Relaxed crystal structures

Ni4CoO8 (C2/m), relaxed in r2SCAN+U:
{"group": "C2/m", "cell": {"a": 9.823, "b": 5.669, "c": 5.823, "beta": 124.37}, "sites": [["Ni", "2a", 0, 0, 0], ["Ni", "2d", 0, 0.5, 0.5], ["Ni", "4e", 0.25, 0.25, 0], ["Co", "2b", 0, 0.5, 0], ["O", "4i", 0.2492, 0, 0.2082], ["O", "4i", 0.2656, 0, 0.8026], ["O", "8j", 0.0208, 0.2687, 0.7933]]}

NiCo2O6 (C2/m), relaxed in r2SCAN+U:
{"group": "C2/m", "cell": {"a": 4.851, "b": 8.402, "c": 4.867, "beta": 109.4}, "sites": [["Ni", "2b", 0, 0.5, 0], ["Co", "4g", 0, 0.1666, 0], ["O", "4i", 0.2353, 0, 0.2025], ["O", "8j", 0.2336, 0.334, 0.2026]]}

CoO2 (R-3m), relaxed in r2SCAN+U:
{"group": "R-3m", "cell": {"a": 2.811, "c": 13.767}, "sites": [["Co", "3a", 0, 0, 0], ["O", "6c", 0, 0, 0.2658]]}

NiMn2O6 (Pnnm), relaxed in r2SCAN+U:
{"group": "Pnnm", "cell": {"a": 4.557, "b": 13.998, "c": 2.837}, "sites": [["Ni", "2a", 0, 0, 0], ["Mn", "4g", 0.0508, 0.174, 0.5], ["O", "4g", 0.2381, 0.1082, 0], ["O", "4g", 0.8122, 0.0624, 0.5], ["O", "4g", 0.8411, 0.2298, 0]]}

NiVO4 (Cmcm), relaxed in PBE+U:
{"group": "Cmcm", "cell": {"a": 5.59, "b": 8.411, "c": 6.202}, "sites": [["Ni", "4a", 0, 0, 0], ["V", "4c", 0, 0.3538, 0.25], ["O", "8f", 0, 0.2362, 0.0321], ["O", "8g", 0.2388, 0.9769, 0.25]]}

Ni2V4O13 (C2/m), relaxed in r2SCAN+U:
{"group": "C2/m", "cell": {"a": 12.952, "b": 8.074, "c": 5.025, "beta": 92.86}, "sites": [["Ni", "4g", 0, 0.1726, 0], ["V", "4i", 0.8659, 0, 0.498], ["V", "4i", 0.6083, 0, 0.3102], ["O", "4i", 0.0805, 0, 0.1529], ["O", "8j", 0.0951, 0.3283, 0.1265], ["O", "8j", 0.9076, 0.1614, 0.3379], ["O", "4i", 0.7267, 0, 0.4905], ["O", "2d", 0, 0.5, 0.5]]}

Ni2V4O13 (P-1), relaxed in r2SCAN+U:
{"group": "P-1", "cell": {"a": 7.614, "b": 7.665, "c": 4.941, "alpha": 92.54, "beta": 89.95, "gamma": 64.97}, "sites": [["Ni", "2i", 0.829, 0.1805, -0.0006], ["V", "2i", 0.8525, 0.8813, 0.4916], ["V", "2i", 0.6119, 0.6084, 0.3053], ["O", "2i", 0.0963, 0.0657, 0.1634], ["O", "2i", 0.7934, 0.4207, 0.1467], ["O", "2i", 0.5578, 0.2638, 0.904], ["O", "2i", 0.7443, 0.0836, 0.3346], ["O", "2i", 0.0597, 0.7552, 0.3211], ["O", "2i", 0.7063, 0.7513, 0.4875], ["O", "1h", 0.5, 0.5, 0.5]]}

NiNbO4 (P2/c), relaxed in r2SCAN+U:
{"group": "P2/c", "cell": {"a": 4.539, "b": 5.449, "c": 5.043, "beta": 85.77}, "sites": [["Ni", "2f", 0.5, 0.6501, 0.25], ["Nb", "2e", 0, 0.189, 0.25], ["O", "4g", 0.2314, 0.1132, 0.9144], ["O", "4g", 0.269, 0.3976, 0.4116]]}

NiNbO4 (C2/m), relaxed in r2SCAN+U:
{"group": "C2/m", "cell": {"a": 12.492, "b": 3.823, "c": 6.468, "beta": 108.92}, "sites": [["Ni", "4i", 0.2034, 0, 0.3258], ["Nb", "4i", 0.1037, 0, 0.7317], ["O", "4i", 0.1425, 0, 0.0245], ["O", "4i", 0.2617, 0, 0.6369], ["O", "4i", 0.0533, 0, 0.3635], ["O", "4i", 0.3619, 0, 0.2993]]}

LiNiNbO4 (C2/m), relaxed in r2SCAN+U:
{"group": "C2/m", "cell": {"a": 12.512, "b": 3.994, "c": 6.587, "beta": 105.45}, "sites": [["Li", "4i", 0.3278, 0, 0.967], ["Ni", "4i", 0.2123, 0, 0.3291], ["Nb", "4i", 0.0992, 0, 0.7082], ["O", "4i", 0.1539, 0, 0.0028], ["O", "4i", 0.2553, 0, 0.6587], ["O", "4i", 0.0574, 0, 0.3675], ["O", "4i", 0.3803, 0, 0.2882]]}
